Relaxed surfaces of Nb2B3Sb (Imma)

Miller indices refer to the conventional cell with roughly a = 3.3 Å, b = 3.1 Å, c = 29.6 Å. A slab's termination, or an adsorbate's site, needn't be the most stable one. Unless it was free, the lattice is the bulk crystal's, which may come from another functional.

A (001) slab (6 B, 4 Nb and 2 Sb atoms), relaxed in RPBE:
12
Lattice="3.0906 0 0 0 3.292 0 0 0 27.0295" pbc="T T F"
Sb 0.773 0 7.368
Nb 2.318 1.646 9.477
B 0.773 0 10.329
B 2.318 0 11.204
Nb 0.773 1.646 12.157
B 2.318 0 13.062
B 0.773 0 13.967
Nb 2.318 1.646 14.873
B 0.773 0 15.825
B 2.318 0 16.701
Nb 0.773 1.646 17.552
Sb 2.318 0 19.661

A (001) slab with H added as an adsorbate (24 B, 1 H, 16 Nb and 8 Sb atoms), relaxed in RPBE with the first 24 atoms held:
49
Lattice="0 6.584 0 -6.1813 -3.292 0 0 0 27.0295" pbc="T T F"
Sb -5.409 0 6.118
Sb -2.318 0 6.118
Sb -5.409 3.292 6.118
Sb -2.318 3.292 6.118
Nb -3.863 -1.646 8.227
Nb -3.863 1.646 8.227
Nb -0.773 1.646 8.227
Nb -0.773 4.938 8.227
B -5.409 0 9.079
B -2.318 0 9.079
B -5.409 3.292 9.079
B -2.318 3.292 9.079
B -3.863 0 9.954
B -0.773 0 9.954
B -3.863 3.292 9.954
B -0.773 3.292 9.954
Nb -5.409 -1.646 10.907
Nb -5.409 1.646 10.907
Nb -2.318 1.646 10.907
Nb -2.318 4.938 10.907
B -3.863 0 11.812
B -0.773 0 11.812
B -3.863 3.292 11.812
B -0.773 3.292 11.812
B -5.412 0 12.72
B -2.316 0 12.72
B -5.411 3.292 12.72
B -2.315 3.292 12.72
Nb -3.861 -1.645 13.611
Nb -3.865 1.647 13.611
Nb -0.773 1.646 13.631
Nb -0.773 4.936 13.628
B -5.41 0.002 14.583
B -2.314 0.001 14.581
B -5.412 3.293 14.581
B -2.316 3.294 14.583
B -3.863 0.001 15.442
B -3.864 3.293 15.442
B -0.773 0 15.493
B -0.773 3.287 15.49
Nb -5.38 -1.644 16.308
Nb -5.404 1.646 16.309
Nb -2.346 1.648 16.308
Nb -2.322 4.938 16.309
Sb -3.929 -0.04 18.368
Sb -3.797 3.252 18.368
Sb -0.773 1.22 18.678
Sb -0.773 4.962 18.846
H -0.773 2.183 20.115

A (001) slab with H added as an adsorbate (24 B, 1 H, 16 Nb and 8 Sb atoms), relaxed in RPBE with the first 24 atoms held:
49
Lattice="0 6.584 0 -6.1813 -3.292 0 0 0 27.0295" pbc="T T F"
Sb -5.409 0 6.118
Sb -2.318 0 6.118
Sb -5.409 3.292 6.118
Sb -2.318 3.292 6.118
Nb -3.863 -1.646 8.227
Nb -3.863 1.646 8.227
Nb -0.773 1.646 8.227
Nb -0.773 4.938 8.227
B -5.409 0 9.079
B -2.318 0 9.079
B -5.409 3.292 9.079
B -2.318 3.292 9.079
B -3.863 0 9.954
B -0.773 0 9.954
B -3.863 3.292 9.954
B -0.773 3.292 9.954
Nb -5.409 -1.646 10.907
Nb -5.409 1.646 10.907
Nb -2.318 1.646 10.907
Nb -2.318 4.938 10.907
B -3.863 0 11.812
B -0.773 0 11.812
B -3.863 3.292 11.812
B -0.773 3.292 11.812
B -5.409 0 12.717
B -2.318 0.001 12.718
B -5.409 3.292 12.717
B -2.318 3.291 12.718
Nb -3.863 -1.646 13.619
Nb -3.862 1.646 13.62
Nb -0.773 1.646 13.62
Nb -0.773 4.938 13.619
B -5.409 0 14.569
B -2.318 -0.007 14.579
B -5.409 3.292 14.569
B -2.318 3.299 14.579
B -3.862 0.008 15.449
B -0.774 0.008 15.449
B -3.862 3.284 15.449
B -0.774 3.284 15.449
Nb -5.389 -1.646 16.3
Nb -5.428 1.646 16.3
Nb -2.318 1.646 16.303
Nb -2.318 4.938 16.353
H -2.315 4.938 18.246
Sb -3.908 0.067 18.394
Sb -0.716 0.067 18.395
Sb -3.908 3.225 18.394
Sb -0.716 3.225 18.395

A (001) slab (24 B, 16 Nb and 8 Sb atoms), relaxed in RPBE with the first 24 atoms held:
48
Lattice="0 6.584 0 -6.1813 -3.292 0 0 0 27.0295" pbc="T T F"
Sb -5.409 0 6.118
Sb -2.318 0 6.118
Sb -5.409 3.292 6.118
Sb -2.318 3.292 6.118
Nb -3.863 -1.646 8.227
Nb -3.863 1.646 8.227
Nb -0.773 1.646 8.227
Nb -0.773 4.938 8.227
B -5.409 0 9.079
B -2.318 0 9.079
B -5.409 3.292 9.079
B -2.318 3.292 9.079
B -3.863 0 9.954
B -0.773 0 9.954
B -3.863 3.292 9.954
B -0.773 3.292 9.954
Nb -5.409 -1.646 10.907
Nb -5.409 1.646 10.907
Nb -2.318 1.646 10.907
Nb -2.318 4.938 10.907
B -3.863 0 11.812
B -0.773 0 11.812
B -3.863 3.292 11.812
B -0.773 3.292 11.812
B -5.411 0 12.719
B -2.317 0 12.717
B -5.41 3.292 12.717
B -2.316 3.292 12.719
Nb -3.863 -1.646 13.615
Nb -3.863 1.646 13.615
Nb -0.773 1.646 13.629
Nb -0.773 4.938 13.628
B -5.409 0 14.582
B -2.315 0 14.576
B -5.412 3.292 14.576
B -2.317 3.292 14.582
B -3.859 0.001 15.445
B -3.868 3.293 15.445
B -0.773 0 15.477
B -0.773 3.293 15.483
Nb -5.395 -1.646 16.308
Nb -5.395 1.647 16.307
Nb -2.331 1.646 16.308
Nb -2.331 4.939 16.307
Sb -4.082 0.002 18.426
Sb -3.645 3.294 18.426
Sb -0.773 1.484 18.786
Sb -0.773 5.083 18.786
